Relaxed surfaces of Al3MgSiP5 (C2221)

Miller indices refer to the conventional cell with roughly a = 26.7 Å, b = 5.5 Å, c = 5.5 Å. A slab's termination, or an adsorbate's site, needn't be the most stable one. Unless it was free, the lattice is the bulk crystal's, which may come from another functional.

A (510) slab (18 Al, 6 Mg, 30 P and 6 Si atoms), relaxed in r2SCAN+rVV10:
60
Lattice="5.5399 0 0 0 19.2626 0 0 0 24.1412" pbc="T T F"
P 1.68 13.975 6.87
P 1.13 10.206 6.956
P 1.382 2.181 7.18
P 1.208 6.02 7.186
P 1.362 17.566 7.182
Mg 2.473 8.159 7.497
Al 2.478 11.884 7.652
Si 2.501 15.754 7.745
Al 2.484 0.274 7.782
Al 2.452 4.17 7.751
Mg 0.099 13.749 8.892
Al 0.084 2.249 9.146
P 4.313 4.215 9.144
Si 0.081 6.089 9.092
Al 0.151 9.922 9.057
P 4.34 7.949 9.192
P 4.175 15.764 9.178
Al 0.062 17.651 9.196
P 4.244 0.318 9.265
P 4.166 11.764 9.267
P 1.302 6.132 11.017
P 1.594 9.932 10.981
P 1.503 13.62 11.036
Al 2.872 7.923 11.083
Si 2.856 11.789 11.109
Al 2.819 15.578 11.137
P 1.469 17.526 11.132
Al 2.835 0.239 11.217
P 1.359 2.094 11.169
Mg 2.835 4.146 11.205
Mg 0.065 9.731 12.936
Al 0.065 13.637 12.924
Si 0.086 2.087 13.032
P 4.128 11.783 12.972
P 4.239 15.613 13.009
Al 0.049 17.562 13.004
P 4.273 0.256 13.105
Al 0.102 5.954 13.058
P 4.072 7.745 13.124
P 4.364 3.945 13.161
P 1.396 2.113 14.874
P 1.57 5.928 14.949
P 1.474 13.558 14.877
Al 2.832 15.488 14.945
Si 2.851 7.788 15.049
P 1.543 9.662 14.997
Al 2.854 11.628 14.995
P 1.405 17.376 14.963
Al 2.921 3.955 15.084
Mg 2.869 0.127 15.249
Al 5.222 9.706 16.39
Al 5.254 13.602 16.359
Si 5.271 17.385 16.396
Al 5.248 1.993 16.489
Mg 5.243 5.717 16.645
P 3.978 7.856 16.955
P 4.152 11.696 16.961
P 4.132 15.573 16.959
P 3.9 3.67 17.185
P 4.45 19.164 17.271

A (510) slab (18 Al, 6 Mg, 30 P and 6 Si atoms), relaxed in r2SCAN+rVV10:
60
Lattice="5.5399 0 0 0 19.2626 0 0 0 24.0891" pbc="T T F"
P 4.372 4.202 6.911
P 4.048 15.836 6.986
P 4.059 0.35 7.089
P 4.177 7.837 7.145
P 3.946 11.683 7.102
Mg 5.31 13.77 7.389
Al 5.265 2.184 7.738
Si 5.235 6.003 7.727
Al 5.227 9.885 7.711
Al 5.199 17.648 7.704
Mg 2.872 4.116 9
P 1.574 9.94 9.047
Si 2.873 11.826 9.046
Al 2.923 15.619 9.009
Al 2.862 0.198 9.123
Al 2.798 7.946 9.092
P 1.554 13.657 9.13
P 1.342 6.09 9.169
P 1.482 17.524 9.226
P 1.43 2.1 9.318
P 4.149 11.793 10.939
P 4.319 0.217 11.042
P 4.209 15.605 11.047
Si 0.069 2.059 11.133
P 4.324 3.92 11.094
P 4.083 7.749 11.088
Mg 0.061 9.767 11.072
Al 0.106 13.676 11.058
Al 0.048 5.922 11.175
Al 0.1 17.485 11.166
Al 2.818 3.963 12.914
Al 2.87 11.662 12.923
Mg 2.831 0.117 13.017
P 1.313 2.135 13.002
P 1.554 5.965 12.995
Si 2.839 7.825 12.956
P 1.549 9.667 13.047
P 1.439 13.543 13.042
Al 2.876 15.471 13.031
P 1.379 17.354 13.151
P 4.2 7.785 14.771
P 4.112 3.795 14.92
P 4.252 11.623 14.864
Al 0.028 1.939 14.997
Al 0.092 9.686 14.966
P 4.323 15.49 14.959
Si 0.103 17.321 15.043
P 4.344 19.208 15.042
Mg 0.102 5.769 15.09
Al 0.153 13.528 15.08
Al 2.457 0 16.378
Si 2.466 3.882 16.362
Al 2.495 7.701 16.351
Al 2.429 11.499 16.385
Mg 2.54 15.378 16.7
P 1.407 2.048 16.944
P 1.29 9.535 17
P 1.176 17.464 16.988
P 1.278 13.311 17.103
P 1.602 5.683 17.178

A (011) slab (36 Al, 12 Mg, 60 P and 12 Si atoms), relaxed in r2SCAN+rVV10:
120
Lattice="7.8389 0 0 0 26.7441 0 0 0 24.4798" pbc="T T F"
P 7.832 5.396 6.847
P 3.939 10.814 6.948
P 4.046 15.988 7.168
P 7.689 15.96 7.202
P 0.188 21.298 7.187
P 3.721 21.289 7.178
P 3.949 26.6 7.162
P 7.82 0.022 7.27
P 7.811 10.59 7.325
P 3.922 5.286 7.355
Mg 1.945 17.285 7.598
Mg 5.869 22.478 7.617
Al 1.84 6.401 7.729
Al 5.995 6.414 7.732
Al 2.006 11.737 7.738
Al 2.035 0.995 7.817
Al 5.812 1.056 7.808
Al 5.819 11.809 7.793
Si 5.867 16.987 7.759
Si 1.959 22.365 7.813
P 5.878 18.823 8.982
Mg 7.831 4.163 9.076
Mg 3.918 9.471 9.093
P 1.954 24.131 9.142
Al 3.904 14.84 9.226
Al 0.013 20.139 9.232
Al 3.906 20.144 9.229
Al 3.935 25.472 9.248
Al 7.815 25.471 9.24
P 2.066 2.787 9.31
Si 3.916 4.085 9.258
P 1.823 8.113 9.32
P 6.008 8.114 9.335
Si 7.834 9.44 9.258
P 1.966 13.47 9.288
Al 7.833 14.81 9.262
P 5.764 2.784 9.359
P 5.849 13.487 9.428
P 1.962 18.83 9.538
P 5.874 24.13 9.455
P 3.909 5.43 11.08
P 0.007 10.741 11.132
P 0.036 0.064 11.216
P 3.797 16.138 11.238
P 0.103 16.163 11.234
Mg 5.864 17.568 11.221
P 4.099 21.436 11.23
P 7.655 21.426 11.23
P 3.87 0.066 11.256
Al 5.876 1.394 11.312
Al 1.949 1.465 11.299
P 7.83 5.415 11.332
Al 1.956 6.761 11.279
Al 5.863 6.758 11.286
P 3.897 10.734 11.32
Al 1.951 12.121 11.28
Al 5.871 12.057 11.316
Si 1.956 17.453 11.324
Mg 1.951 22.733 11.272
Si 5.884 22.814 11.304
P 1.954 18.787 13.147
P 1.842 2.791 13.245
P 5.986 2.766 13.241
Si 7.827 4.081 13.156
P 2.129 8.054 13.25
P 5.684 8.064 13.25
Si 3.9 9.442 13.176
Mg 7.832 9.361 13.208
P 5.914 13.438 13.224
Al 3.908 14.766 13.168
Al 7.835 14.837 13.181
Al 3.92 20.13 13.194
Al 7.828 20.133 13.2
P 5.887 24.106 13.16
Al 3.912 25.429 13.163
Al 7.833 25.493 13.2
Mg 3.92 4.196 13.259
P 1.908 13.436 13.264
P 1.937 24.113 13.348
P 5.875 18.802 13.4
P 7.822 5.458 14.941
P 3.91 10.758 15.025
P 3.934 0.115 15.051
P 4.02 16.156 15.121
P 3.776 21.486 15.145
P 7.818 0.098 15.192
Al 1.95 1.438 15.218
Al 1.931 6.767 15.248
Al 1.968 12.099 15.239
Al 5.849 12.1 15.231
P 7.717 16.159 15.17
Si 5.867 17.457 15.222
P 0.122 21.485 15.16
Si 1.949 22.812 15.222
Al 5.88 1.468 15.254
Al 5.878 6.772 15.251
P 7.829 10.759 15.338
Mg 1.953 17.535 15.403
Mg 5.865 22.843 15.387
P 3.905 5.45 15.498
Si 3.917 3.615 16.721
Si 7.824 8.993 16.667
Al 3.972 14.428 16.672
Al 7.749 14.367 16.663
Al 3.789 19.786 16.748
Al 7.778 25.109 16.742
Al 3.965 25.181 16.687
Al 0.105 19.773 16.751
Mg 0 3.913 16.881
Mg 3.914 9.106 16.863
P 5.861 18.658 17.125
P 1.964 13.394 17.21
P 1.972 23.962 17.155
P 2.094 2.588 17.278
P 5.738 2.616 17.312
P 1.757 7.926 17.293
P 6.062 7.917 17.302
P 5.834 13.228 17.317
P 5.845 24.186 17.532
P 1.952 18.768 17.632

A (601) slab (18 Al, 6 Mg, 30 P and 6 Si atoms), relaxed in r2SCAN+rVV10 with the first 22 atoms held:
60
Lattice="5.546 0 0 -2.773 21.3313 0 0 0 24.4511" pbc="T T F"
P 1.511 15.381 10.346
Si 2.773 13.541 10.633
P 1.479 11.698 10.822
Al 2.773 9.706 10.98
P 1.329 7.803 11.135
Al 2.773 5.901 11.291
P 1.479 3.908 11.448
Si 2.773 2.066 11.638
P 1.511 0.226 11.925
Al 0 19.552 11.999
P -1.511 17.744 12.247
Mg 0 15.756 12.298
P -1.479 13.75 12.473
Al 0 11.907 12.663
P 4.217 9.961 12.872
Al 0 8.016 13.081
P 4.067 6.173 13.271
Mg 0 4.167 13.446
P 4.035 2.179 13.497
Al 0 0.371 13.745
P 1.511 19.697 13.818
Si 2.773 17.857 14.106
P 1.32 7.349 7.221
P 1.228 3.462 7.478
P -1.287 20.898 7.708
Al 2.412 5.415 7.957
Si 2.023 9.32 7.958
Al 2.434 1.646 8.258
P -1.441 17.29 8.259
Si -0.373 19.169 8.641
P -1.647 13.428 8.661
Mg -0.012 11.47 8.825
P 4.016 9.428 8.939
Al -0.388 15.303 9.011
Al -0.056 7.592 9.165
P 4.223 5.622 9.416
Al 0.057 3.696 9.541
P 4.129 1.847 9.824
Mg -2.701 21.165 9.862
P 1.302 19.203 10.047
Al 2.778 17.36 10.255
P 1.49 15.996 14.294
Al 2.787 13.988 14.508
P 1.385 12.057 14.597
Al 2.852 10.142 14.882
P 1.519 8.151 14.965
Si 2.863 6.331 15.207
P 1.66 4.44 15.359
Al 2.87 2.416 15.5
Mg -0.406 20.079 15.594
Al -0.396 16.109 15.663
P 0.966 0.996 15.817
P -1.672 18.014 16.026
Al -0.393 12.18 16.106
P -1.434 14.217 16.433
Al -0.246 4.376 16.646
Mg -0.26 8.362 16.705
P 3.958 10.429 16.905
P 4.83 2.073 16.96
P 4.011 6.244 17.124
